Relaxed point defects in MgZr6Sn (P-6m2)

Each is one defect in a periodic cell, named by the atoms that it adds and removes. Nearby atoms may have rearranged, and its site needn't be the most stable one. Unless it was free, the lattice is the bulk crystal's, which may come from another functional.

Cu in place of one Mg atom (CuMg5Sn6Zr36), relaxed in r2SCAN:
48
Lattice="0 0 10.3344 9.4941 5.4814 0 -9.4941 5.4814 0" pbc="T T T"
Cu 0.002 0.002 0.001
Zr -1.52 2.726 0.003
Zr 1.529 2.724 0.001
Zr -4.783 2.768 0.002
Zr 4.793 2.767 0.001
Zr -6.371 5.444 0.001
Zr 0.006 5.436 0.002
Zr 6.381 5.443 0.002
Mg -3.158 5.485 0.003
Mg 3.171 5.485 0.002
Zr -1.59 8.286 0.002
Zr 1.601 8.284 0.003
Zr -1.538 0.894 2.557
Zr 1.549 0.894 2.559
Sn -6.326 3.658 2.585
Zr -3.155 3.655 2.58
Sn 0.005 3.655 2.585
Zr 3.165 3.654 2.577
Sn 6.336 3.658 2.586
Zr -4.747 6.395 2.578
Zr -1.578 6.404 2.578
Zr 1.588 6.403 2.579
Zr 4.757 6.394 2.578
Zr 0.005 9.183 2.557
Mg 0.005 0.003 5.169
Zr -4.779 2.765 5.17
Zr -1.546 2.752 5.169
Zr 1.557 2.753 5.169
Zr 4.79 2.765 5.169
Zr 0.005 5.441 5.17
Zr -6.332 5.453 5.169
Mg -3.16 5.485 5.169
Mg 3.17 5.484 5.169
Zr 6.343 5.454 5.169
Zr -1.599 8.247 5.169
Zr 1.611 8.248 5.169
Zr -1.538 0.894 7.781
Zr 1.549 0.894 7.778
Sn -6.326 3.658 7.753
Zr -3.155 3.655 7.759
Sn 0.005 3.655 7.753
Zr 3.165 3.655 7.76
Sn 6.337 3.658 7.753
Zr -4.746 6.395 7.76
Zr -1.578 6.404 7.76
Zr 1.588 6.403 7.759
Zr 4.757 6.394 7.76
Zr 0.005 9.183 7.781

Cu in place of one Zr atom (CuMg6Sn6Zr35, net moment 0.7 μB), relaxed in r2SCAN:
48
Lattice="0 0 10.3344 9.4941 5.4814 0 -9.4941 5.4814 0" pbc="T T T"
Mg 0.027 0.017 0.014
Zr -1.569 2.771 0.009
Zr 1.56 2.759 0.001
Zr 6.329 5.422 0.004
Mg -3.17 5.491 0.01
Zr -0.014 5.463 0.009
Mg 3.169 5.459 0.014
Zr 1.639 8.261 0.005
Zr -6.25 5.447 0.067
Zr -4.673 8.179 0.067
Zr -1.57 0.94 2.585
Zr 1.624 0.975 2.586
Zr 3.138 3.597 2.585
Zr -3.247 3.738 2.585
Sn -0.041 3.684 2.585
Cu -4.724 6.383 2.585
Zr -1.69 6.433 2.585
Zr 1.571 6.38 2.585
Zr 4.74 6.367 2.586
Sn -3.138 9.148 2.586
Sn 3.172 9.114 2.586
Zr 0.025 9.165 2.586
Zr -6.251 5.448 5.104
Zr -4.673 8.18 5.104
Mg 0.027 0.017 5.157
Zr -1.569 2.771 5.162
Zr 1.561 2.759 5.17
Zr 6.33 5.422 5.166
Mg -3.17 5.491 5.161
Zr -0.014 5.463 5.162
Mg 3.169 5.458 5.157
Zr 4.719 8.189 5.179
Zr -1.563 8.271 5.178
Zr 1.639 8.261 5.166
Zr -1.583 0.914 7.753
Zr 1.584 0.916 7.753
Sn 6.313 3.645 7.753
Sn -6.324 3.682 7.753
Zr -3.156 3.665 7.753
Sn 0.003 3.659 7.753
Zr 3.169 3.661 7.753
Zr -4.756 6.407 7.753
Zr -1.581 6.391 7.753
Zr 1.587 6.405 7.753
Zr 4.728 6.392 7.752
Zr -0.002 9.163 7.753
Zr 4.719 8.189 10.327
Zr -1.563 8.271 10.327

Cu in place of one Sn atom (CuMg6Sn5Zr36, net moment 1.6 μB), relaxed in r2SCAN:
48
Lattice="0 0 10.3344 9.4941 5.4814 0 -9.4941 5.4814 0" pbc="T T T"
Zr -4.766 2.764 0.004
Zr -1.52 2.777 0.028
Zr 1.52 2.777 0.028
Zr 4.766 2.764 0.004
Zr 0 5.41 0.028
Zr -6.34 5.453 0.004
Zr 6.34 5.453 0.004
Zr -1.612 8.227 0.004
Zr 1.612 8.227 0.004
Zr -1.541 0.924 2.584
Zr 1.541 0.924 2.584
Sn -6.329 3.654 2.584
Zr -3.135 3.685 2.584
Cu 0 3.654 2.584
Zr 3.135 3.685 2.584
Sn 6.329 3.654 2.584
Zr -4.747 6.395 2.584
Zr -1.594 6.354 2.584
Zr 1.594 6.354 2.584
Zr 4.747 6.395 2.584
Zr 0 9.136 2.584
Zr -1.52 2.777 5.139
Zr 1.52 2.777 5.139
Zr 0 5.41 5.139
Mg 0 0 5.169
Zr -4.766 2.764 5.163
Zr 4.766 2.764 5.163
Zr -6.34 5.453 5.163
Mg -3.164 5.481 5.169
Mg 3.164 5.481 5.169
Zr 6.34 5.453 5.163
Zr -1.612 8.227 5.163
Zr 1.612 8.227 5.163
Zr -1.581 0.924 7.751
Zr 1.581 0.924 7.751
Sn -6.329 3.654 7.751
Zr -3.155 3.65 7.751
Sn 0 3.654 7.751
Zr 3.155 3.65 7.751
Sn 6.329 3.654 7.751
Zr -4.729 6.384 7.751
Zr -1.574 6.388 7.751
Zr 1.574 6.388 7.751
Zr 4.729 6.384 7.751
Zr 0 9.157 7.751
Mg 0 0 10.332
Mg -3.164 5.481 10.332
Mg 3.164 5.481 10.332

Ge in place of one Mg atom (GeMg5Sn6Zr36), relaxed in r2SCAN:
48
Lattice="0 0 10.3344 9.4941 5.4814 0 -9.4941 5.4814 0" pbc="T T T"
Ge 0 0 0
Zr -1.527 2.708 0
Zr 1.527 2.708 0
Zr -4.782 2.761 0
Zr 4.782 2.761 0
Zr -6.386 5.45 0
Zr 0 5.441 0
Zr 6.386 5.45 0
Mg -3.165 5.481 0
Mg 3.165 5.481 0
Zr -1.582 8.287 0
Zr 1.582 8.287 0
Zr -1.547 0.893 2.553
Zr 1.547 0.893 2.553
Sn -6.322 3.65 2.587
Zr -3.156 3.656 2.574
Sn 0 3.663 2.587
Zr 3.156 3.656 2.574
Sn 6.322 3.65 2.587
Zr -4.75 6.386 2.574
Zr -1.588 6.402 2.574
Zr 1.588 6.402 2.574
Zr 4.75 6.386 2.574
Zr 0 9.176 2.553
Mg 0 0 5.167
Zr -4.775 2.757 5.167
Zr -1.55 2.756 5.167
Zr 1.55 2.756 5.167
Zr 4.775 2.757 5.167
Zr -6.332 5.446 5.167
Zr 0 5.449 5.167
Zr 6.332 5.446 5.167
Mg -3.165 5.481 5.167
Mg 3.165 5.481 5.167
Zr -1.611 8.242 5.167
Zr 1.611 8.242 5.167
Sn -6.322 3.65 7.747
Sn 0 3.663 7.747
Sn 6.322 3.65 7.747
Zr -1.547 0.893 7.781
Zr 1.547 0.893 7.781
Zr -3.156 3.656 7.76
Zr 3.156 3.656 7.76
Zr -4.75 6.386 7.76
Zr -1.588 6.402 7.76
Zr 1.588 6.402 7.76
Zr 4.75 6.386 7.76
Zr 0 9.176 7.781

Ge in place of one Zr atom (GeMg6Sn6Zr35), relaxed in r2SCAN:
48
Lattice="0 0 10.3344 9.4941 5.4814 0 -9.4941 5.4814 0" pbc="T T T"
Mg 0.029 0.023 0.018
Zr -1.587 2.772 0.006
Zr 1.528 2.772 0.011
Mg 3.159 5.444 0.018
Zr -0.03 5.47 0.006
Zr -6.245 5.437 0.067
Zr -4.666 8.171 0.067
Zr -1.564 0.959 2.584
Zr 3.175 3.575 2.584
Sn -0.066 3.692 2.584
Sn 6.393 3.727 2.584
Zr -3.303 3.753 2.584
Zr -7.837 6.426 2.584
Ge -4.759 6.402 2.584
Zr 1.552 6.357 2.584
Zr 4.741 6.356 2.584
Zr -1.737 6.466 2.584
Sn 3.134 9.044 2.584
Zr 0.031 9.161 2.584
Mg 0.029 0.023 5.149
Zr -6.245 5.437 5.1
Mg 3.159 5.444 5.149
Zr -4.666 8.171 5.1
Zr -1.587 2.772 5.162
Zr 1.528 2.772 5.156
Zr 6.326 5.418 5.171
Mg -3.165 5.481 5.182
Zr -0.03 5.47 5.162
Zr 4.711 8.161 5.186
Zr -1.548 8.283 5.186
Zr 1.636 8.257 5.171
Zr -1.583 0.914 7.751
Zr 1.584 0.916 7.751
Sn -6.325 3.678 7.751
Zr -3.166 3.65 7.751
Sn -0.009 3.66 7.751
Zr 3.164 3.652 7.751
Zr -4.754 6.399 7.751
Zr -1.58 6.399 7.751
Zr 1.582 6.395 7.751
Zr 4.715 6.371 7.751
Sn -3.182 9.12 7.751
Zr 0.005 9.175 7.751
Zr 6.326 5.418 10.331
Mg -3.165 5.481 10.32
Zr 4.711 8.161 10.315
Zr -1.548 8.283 10.315
Zr 1.636 8.257 10.331

Ge in place of one Sn atom (GeMg6Sn5Zr36), relaxed in r2SCAN:
48
Lattice="0 0 10.3344 9.4941 5.4814 0 -9.4941 5.4814 0" pbc="T T T"
Zr -4.765 2.768 0.008
Zr -1.521 2.776 0.032
Zr 1.529 2.777 0.033
Zr 4.776 2.767 0.007
Zr 0.005 5.417 0.033
Mg -9.489 5.481 0
Zr -6.334 5.452 0.008
Mg -3.162 5.486 0
Mg 3.173 5.486 0.002
Zr 6.344 5.452 0.008
Zr -1.61 8.233 0.008
Zr 1.62 8.234 0.007
Zr -1.547 0.952 2.586
Zr 1.557 0.953 2.586
Sn -6.324 3.657 2.585
Zr -3.113 3.666 2.586
Ge 0.005 3.657 2.586
Zr 3.124 3.664 2.586
Sn 6.335 3.657 2.585
Zr -4.728 6.39 2.586
Zr -1.561 6.353 2.586
Zr 1.571 6.355 2.586
Zr 4.74 6.391 2.586
Zr 0.006 9.154 2.586
Zr -1.521 2.776 5.14
Zr 1.53 2.777 5.139
Zr 0.005 5.418 5.139
Zr -4.765 2.769 5.162
Zr 4.776 2.768 5.163
Mg -9.489 5.481 5.17
Zr -6.335 5.452 5.162
Mg -3.162 5.486 5.17
Mg 3.173 5.486 5.169
Zr 6.345 5.451 5.163
Zr -1.61 8.232 5.162
Zr 1.62 8.233 5.163
Zr -1.57 0.919 7.753
Zr 1.582 0.918 7.753
Sn -6.324 3.658 7.752
Zr -3.153 3.662 7.753
Sn 0.005 3.657 7.753
Zr 3.166 3.662 7.753
Sn 6.335 3.657 7.752
Zr -4.736 6.395 7.753
Zr -1.578 6.393 7.753
Zr 1.59 6.392 7.753
Zr 4.747 6.395 7.753
Zr 0.005 9.145 7.753

Ti in place of one Mg atom (Mg5Sn6TiZr36), relaxed in r2SCAN:
48
Lattice="0 0 10.3344 9.4941 5.4814 0 -9.4941 5.4814 0" pbc="T T T"
Ti 0 0 0
Zr -1.523 2.726 0
Zr 1.523 2.726 0
Zr -4.769 2.753 0
Zr 4.769 2.753 0
Zr -6.372 5.438 0
Zr 6.372 5.438 0
Mg -3.165 5.481 0
Zr 0 5.456 0
Mg 3.165 5.481 0
Zr -1.599 8.281 0
Zr 1.599 8.281 0
Zr -1.559 0.9 2.556
Zr 1.559 0.9 2.556
Sn -6.312 3.644 2.59
Sn 6.312 3.644 2.59
Zr -3.149 3.659 2.576
Sn 0 3.674 2.59
Zr 3.149 3.659 2.576
Zr -4.751 6.38 2.576
Zr -1.594 6.406 2.576
Zr 1.594 6.406 2.576
Zr 4.751 6.38 2.576
Zr 0 9.162 2.556
Mg 0 0 5.167
Zr -4.777 2.758 5.167
Zr -1.545 2.752 5.167
Zr 1.545 2.752 5.167
Zr 4.777 2.758 5.167
Zr -6.338 5.443 5.167
Zr 0 5.447 5.167
Zr 6.338 5.443 5.167
Mg -3.165 5.481 5.167
Mg 3.165 5.481 5.167
Zr -1.611 8.249 5.167
Zr 1.611 8.249 5.167
Sn -6.312 3.644 7.745
Sn 6.312 3.644 7.745
Sn 0 3.674 7.745
Zr -1.559 0.9 7.778
Zr 1.559 0.9 7.778
Zr -3.149 3.659 7.758
Zr 3.149 3.659 7.758
Zr -4.751 6.38 7.758
Zr -1.594 6.406 7.758
Zr 1.594 6.406 7.758
Zr 4.751 6.38 7.758
Zr 0 9.162 7.778

Ti in place of one Zr atom (Mg6Sn6TiZr35, net moment 0.5 μB), relaxed in r2SCAN:
48
Lattice="0 0 10.3344 9.4941 5.4814 0 -9.4941 5.4814 0" pbc="T T T"
Mg 0.001 0.018 0
Zr -1.516 2.746 0
Zr 4.747 2.741 0
Zr -4.781 2.762 0
Ti 1.517 2.778 0
Zr 0.028 5.421 0
Zr 6.318 5.438 0
Zr -6.329 5.481 0
Mg -3.156 5.476 0
Mg 3.15 5.472 0
Zr -1.618 8.241 0
Zr 1.614 8.253 0
Zr 1.574 0.933 2.55
Sn 0.014 3.646 2.565
Sn 6.322 3.649 2.579
Sn -6.329 3.664 2.579
Zr -3.155 3.655 2.578
Zr 3.144 3.652 2.55
Zr -4.732 6.386 2.587
Zr -1.578 6.386 2.578
Zr 1.588 6.403 2.584
Zr 4.735 6.389 2.582
Zr 7.908 6.386 2.584
Zr -0.001 9.149 2.582
Mg 0.007 0.003 5.167
Zr -4.778 2.763 5.167
Zr -1.545 2.758 5.167
Zr 1.562 2.752 5.167
Zr 4.775 2.765 5.167
Zr -6.337 5.445 5.167
Zr 0.003 5.441 5.167
Zr 6.334 5.441 5.167
Mg -3.16 5.479 5.167
Mg 3.166 5.474 5.167
Zr -1.617 8.238 5.167
Zr 1.62 8.238 5.167
Zr -4.732 6.386 7.747
Zr 1.574 0.933 7.784
Sn 0.014 3.646 7.769
Sn 6.322 3.649 7.755
Sn -6.329 3.664 7.755
Zr -3.155 3.655 7.756
Zr 3.144 3.652 7.784
Zr -1.578 6.386 7.756
Zr 1.588 6.403 7.75
Zr 4.735 6.389 7.753
Zr 7.908 6.386 7.75
Zr -0.001 9.149 7.753

Ti in place of one Sn atom (Mg6Sn5TiZr36), relaxed in r2SCAN:
48
Lattice="0 0 10.3344 9.4941 5.4814 0 -9.4941 5.4814 0" pbc="T T T"
Zr -4.774 2.764 0.004
Zr -1.533 2.769 0.024
Zr 1.544 2.769 0.024
Zr 4.785 2.764 0.004
Zr -6.326 5.446 0.005
Zr 0.005 5.434 0.024
Zr 6.336 5.446 0.004
Mg -9.489 5.478 -0.001
Mg -3.165 5.487 -0.001
Mg 3.175 5.487 -0.001
Zr -1.611 8.243 0.005
Zr 1.621 8.243 0.004
Zr -1.555 0.935 2.585
Zr 1.565 0.935 2.586
Sn -6.324 3.657 2.586
Zr -3.132 3.667 2.585
Ti 0.005 3.658 2.585
Zr 3.143 3.667 2.586
Sn 6.335 3.657 2.586
Zr -4.734 6.394 2.586
Zr -1.572 6.369 2.586
Zr 1.582 6.369 2.586
Zr 4.745 6.394 2.585
Zr 0.005 9.147 2.586
Zr -1.533 2.769 5.147
Zr 1.544 2.769 5.148
Zr 0.005 5.434 5.148
Zr -4.774 2.764 5.166
Zr 4.785 2.764 5.167
Zr -6.326 5.446 5.166
Zr 6.336 5.446 5.166
Mg -9.489 5.479 5.172
Mg -3.165 5.487 5.172
Mg 3.175 5.487 5.172
Zr -1.611 8.243 5.166
Zr 1.621 8.243 5.167
Zr -1.567 0.912 7.752
Zr 1.578 0.912 7.753
Sn -6.324 3.657 7.753
Zr -3.158 3.668 7.752
Sn 0.005 3.657 7.753
Zr 3.169 3.668 7.753
Sn 6.335 3.657 7.753
Zr -4.732 6.392 7.753
Zr -1.586 6.392 7.753
Zr 1.596 6.392 7.753
Zr 4.742 6.392 7.752
Zr 0.005 9.15 7.753

Bi in place of one Mg atom (BiMg5Sn6Zr36), relaxed in r2SCAN:
48
Lattice="0 0 10.3344 9.4941 5.4814 0 -9.4941 5.4814 0" pbc="T T T"
Bi 0 0 0
Zr -4.779 2.759 0
Zr -1.567 2.766 0
Zr 1.567 2.766 0
Zr 4.779 2.759 0
Zr 0 5.445 0
Zr -6.315 5.455 0
Mg -3.165 5.481 0
Mg 3.165 5.481 0
Zr 6.315 5.455 0
Zr -1.612 8.223 0
Zr 1.612 8.223 0
Zr -1.583 0.914 2.602
Zr 1.583 0.914 2.602
Sn -6.325 3.652 2.588
Zr -3.164 3.664 2.584
Sn 0 3.659 2.588
Zr 3.164 3.664 2.584
Sn 6.325 3.652 2.588
Zr -4.739 6.389 2.584
Zr -1.591 6.391 2.584
Zr 1.591 6.391 2.584
Zr 4.739 6.389 2.584
Zr 0 9.135 2.602
Mg 0 0 5.167
Zr -4.766 2.752 5.167
Zr -1.55 2.768 5.167
Zr 1.55 2.768 5.167
Zr 4.766 2.752 5.167
Zr -6.321 5.44 5.167
Zr 6.321 5.44 5.167
Mg -3.165 5.481 5.167
Zr 0 5.46 5.167
Mg 3.165 5.481 5.167
Zr -1.622 8.236 5.167
Zr 1.622 8.236 5.167
Zr -1.583 0.914 7.732
Zr 1.583 0.914 7.732
Sn -6.325 3.652 7.746
Sn 0 3.659 7.746
Sn 6.325 3.652 7.746
Zr 0 9.135 7.732
Zr -3.164 3.664 7.75
Zr 3.164 3.664 7.75
Zr -4.739 6.389 7.75
Zr -1.591 6.391 7.75
Zr 1.591 6.391 7.75
Zr 4.739 6.389 7.75

Bi in place of one Zr atom (BiMg6Sn6Zr35), relaxed in r2SCAN:
48
Lattice="0 0 10.3344 9.4941 5.4814 0 -9.4941 5.4814 0" pbc="T T T"
Mg 0.027 0.025 0.01
Zr -1.575 2.77 0.005
Zr 1.533 2.775 0.009
Zr -6.287 5.415 0.013
Zr -0.017 5.468 0.005
Mg 3.161 5.454 0.01
Zr -4.664 8.227 0.013
Zr -1.554 0.964 2.585
Zr 1.595 0.953 2.585
Zr 3.143 3.633 2.585
Zr -3.248 3.678 2.585
Sn -0.055 3.692 2.586
Sn 6.429 3.764 2.585
Zr 4.737 6.347 2.586
Bi -4.747 6.4 2.585
Zr 1.558 6.354 2.585
Zr -1.639 6.465 2.585
Sn 3.124 9.003 2.585
Zr 0.042 9.178 2.586
Mg 0.027 0.026 5.161
Zr -1.575 2.77 5.166
Zr 1.533 2.775 5.162
Zr -6.287 5.415 5.158
Zr 6.336 5.429 5.18
Mg -3.148 5.478 5.221
Zr -0.017 5.468 5.166
Mg 3.161 5.454 5.161
Zr -4.664 8.227 5.157
Zr 4.717 8.165 5.191
Zr -1.542 8.285 5.19
Zr 1.636 8.251 5.18
Zr -1.575 0.922 7.753
Zr 1.583 0.919 7.753
Sn -6.318 3.664 7.753
Zr -3.166 3.651 7.753
Sn -0.007 3.664 7.753
Zr 3.164 3.661 7.753
Zr -4.76 6.409 7.752
Zr -1.574 6.407 7.753
Zr 1.583 6.393 7.753
Zr 4.724 6.364 7.753
Sn -3.162 9.13 7.753
Zr 0.021 9.18 7.752
Zr 6.335 5.429 10.326
Mg -3.148 5.478 10.284
Zr 4.717 8.165 10.315
Zr -1.542 8.286 10.315
Zr 1.635 8.252 10.326

Bi in place of one Sn atom (BiMg6Sn5Zr36), relaxed in r2SCAN:
48
Lattice="0 0 10.3344 9.4941 5.4814 0 -9.4941 5.4814 0" pbc="T T T"
Sn -6.329 3.654 2.584
Zr -3.185 3.655 2.584
Bi 0 3.654 2.584
Zr 3.185 3.655 2.584
Sn 6.329 3.654 2.584
Zr -7.902 6.377 2.584
Zr -4.741 6.392 2.584
Zr -1.593 6.413 2.584
Zr 1.593 6.413 2.584
Zr 4.741 6.392 2.584
Zr 7.902 6.377 2.584
Zr 0 9.142 2.584
Zr -4.782 2.76 5.169
Zr -1.563 2.752 5.184
Zr 1.563 2.752 5.184
Zr 4.782 2.76 5.169
Zr -6.328 5.442 5.169
Zr 6.328 5.442 5.169
Mg -3.167 5.483 5.168
Zr 0 5.459 5.184
Mg 3.167 5.483 5.168
Zr -1.616 8.243 5.169
Zr 1.616 8.243 5.169
Mg 0 10.961 5.168
Sn -6.329 3.654 7.751
Zr -3.167 3.661 7.751
Sn 0 3.654 7.751
Zr 3.167 3.661 7.751
Sn 6.329 3.654 7.751
Zr -7.917 6.39 7.751
Zr -4.742 6.392 7.751
Zr -1.589 6.393 7.751
Zr 1.589 6.393 7.751
Zr 4.742 6.392 7.751
Zr 7.917 6.39 7.751
Zr 0 9.141 7.751
Zr -4.782 2.76 10.333
Zr -1.563 2.752 10.318
Zr 1.563 2.752 10.318
Zr 4.782 2.76 10.333
Zr -6.328 5.442 10.333
Zr 6.328 5.442 10.333
Mg -3.167 5.483 10.333
Zr 0 5.459 10.318
Mg 3.167 5.483 10.333
Zr -1.616 8.243 10.333
Zr 1.616 8.243 10.333
Mg 0 10.961 10.333

Ru in place of one Mg atom (Mg5RuSn6Zr36), relaxed in r2SCAN:
48
Lattice="0 0 10.3344 9.4941 5.4814 0 -9.4941 5.4814 0" pbc="T T T"
Zr -1.487 2.673 0.002
Zr 1.564 2.775 0.002
Zr 4.813 2.78 0.002
Zr -6.308 5.449 0.002
Zr -0.038 5.443 0.002
Zr 6.39 5.448 0.002
Mg -3.155 5.483 0.002
Mg 3.171 5.489 0.002
Ru -9.008 5.757 0.002
Zr 4.694 8.208 0.002
Zr -1.582 8.29 0.002
Zr 1.57 8.341 0.002
Zr 1.487 0.858 2.512
Zr -3.159 3.642 2.562
Zr 3.152 3.639 2.601
Sn -0.005 3.67 2.595
Sn 6.326 3.652 2.587
Zr -4.766 6.392 2.601
Zr -1.6 6.4 2.589
Zr 1.574 6.406 2.562
Zr 4.743 6.377 2.589
Zr 7.923 6.369 2.592
Sn 3.176 9.123 2.595
Zr -0.017 9.159 2.592
Zr 1.537 2.731 5.169
Zr -4.774 2.778 5.169
Zr -1.562 2.756 5.169
Zr 4.78 2.76 5.169
Zr -6.361 5.447 5.169
Zr 0.019 5.439 5.169
Zr 6.33 5.448 5.169
Mg -3.168 5.476 5.169
Mg 3.159 5.481 5.169
Mg 9.476 5.471 5.169
Zr -1.611 8.239 5.169
Zr 1.606 8.232 5.169
Zr 3.152 3.639 7.737
Sn -0.005 3.669 7.744
Zr -4.766 6.392 7.737
Zr -1.6 6.4 7.749
Zr 4.743 6.377 7.749
Zr 7.923 6.369 7.747
Sn 3.175 9.123 7.744
Zr -0.017 9.159 7.747
Zr 1.486 0.858 7.827
Zr -3.159 3.642 7.777
Sn 6.326 3.652 7.75
Zr 1.574 6.406 7.777

Ru in place of one Zr atom (Mg6RuSn6Zr35), relaxed in r2SCAN:
48
Lattice="0 0 10.3344 9.4941 5.4814 0 -9.4941 5.4814 0" pbc="T T T"
Zr -4.753 2.747 0.002
Zr -1.331 2.693 0.002
Zr 0.172 5.297 0.002
Zr 6.331 5.439 0.002
Zr -6.299 5.515 0.002
Mg -3.107 5.454 0.003
Mg 3.181 5.494 0.002
Zr -4.756 8.19 0.002
Zr -1.587 8.234 0.002
Zr 1.625 8.251 0.002
Mg 0.002 10.951 0.002
Zr 1.558 1.013 2.437
Zr 3.071 3.636 2.438
Zr -3.142 3.642 2.559
Sn 6.304 3.644 2.573
Sn -6.328 3.691 2.573
Sn -0.007 3.664 2.623
Zr -4.719 6.385 2.585
Zr -1.556 6.389 2.558
Zr 1.595 6.431 2.604
Zr 4.726 6.387 2.584
Zr 7.893 6.376 2.603
Zr 0.001 9.166 2.584
Mg 0.019 0.021 5.169
Zr -4.783 2.781 5.17
Zr -1.593 2.76 5.169
Zr 1.553 2.762 5.168
Zr 4.749 2.783 5.169
Zr 6.341 5.433 5.169
Zr -6.358 5.468 5.169
Mg -3.169 5.49 5.169
Zr -0.018 5.49 5.169
Mg 3.16 5.463 5.169
Zr -1.631 8.24 5.169
Zr 1.636 8.246 5.169
Sn -0.007 3.664 7.716
Zr 1.594 6.431 7.736
Zr 7.892 6.375 7.736
Zr -3.142 3.643 7.78
Sn 6.303 3.644 7.765
Sn -6.329 3.691 7.766
Zr -4.72 6.386 7.753
Zr -1.556 6.389 7.781
Zr 4.726 6.387 7.755
Zr 0.001 9.166 7.754
Zr 1.558 1.014 7.9
Zr 3.071 3.635 7.899
Ru 1.573 2.754 10.33

Ru in place of one Sn atom (Mg6RuSn5Zr36), relaxed in r2SCAN:
48
Lattice="0 0 10.3344 9.4941 5.4814 0 -9.4941 5.4814 0" pbc="T T T"
Zr -4.779 2.765 0.011
Zr 4.758 2.753 0.002
Zr 6.335 5.441 0.011
Zr 1.598 8.225 0.001
Zr 1.489 2.768 0.052
Zr -0.022 5.386 0.054
Zr -1.513 0.974 2.585
Zr -3.077 3.685 2.585
Zr 3.139 3.66 2.586
Sn 6.324 3.663 2.586
Ru 0.493 3.944 2.589
Zr -4.746 6.346 2.586
Zr -7.908 6.363 2.585
Zr -1.609 6.415 2.585
Zr 1.577 6.373 2.586
Zr 4.752 6.397 2.584
Sn 3.17 9.127 2.585
Zr -0.042 9.162 2.586
Zr 1.488 2.769 5.121
Zr -0.022 5.385 5.119
Zr -4.779 2.765 5.159
Zr -1.558 2.754 5.181
Zr 4.758 2.751 5.169
Zr 6.335 5.442 5.159
Zr -6.351 5.452 5.174
Mg -3.173 5.477 5.174
Mg 3.172 5.486 5.18
Mg 9.486 5.476 5.174
Zr -1.619 8.218 5.174
Zr 1.597 8.226 5.169
Zr -1.576 0.925 7.753
Zr 1.581 0.919 7.752
Zr -3.152 3.654 7.753
Sn 0.002 3.655 7.754
Zr 3.156 3.653 7.752
Sn 6.326 3.653 7.752
Zr -4.729 6.378 7.752
Zr -1.578 6.391 7.752
Zr 1.577 6.388 7.752
Zr 4.735 6.387 7.752
Sn 3.163 9.133 7.752
Zr -0.006 9.16 7.752
Zr -1.559 2.754 10.328
Zr -6.35 5.452 10.33
Mg -3.172 5.478 10.331
Mg 3.172 5.485 10.325
Mg 9.487 5.477 10.332
Zr -1.618 8.218 10.33
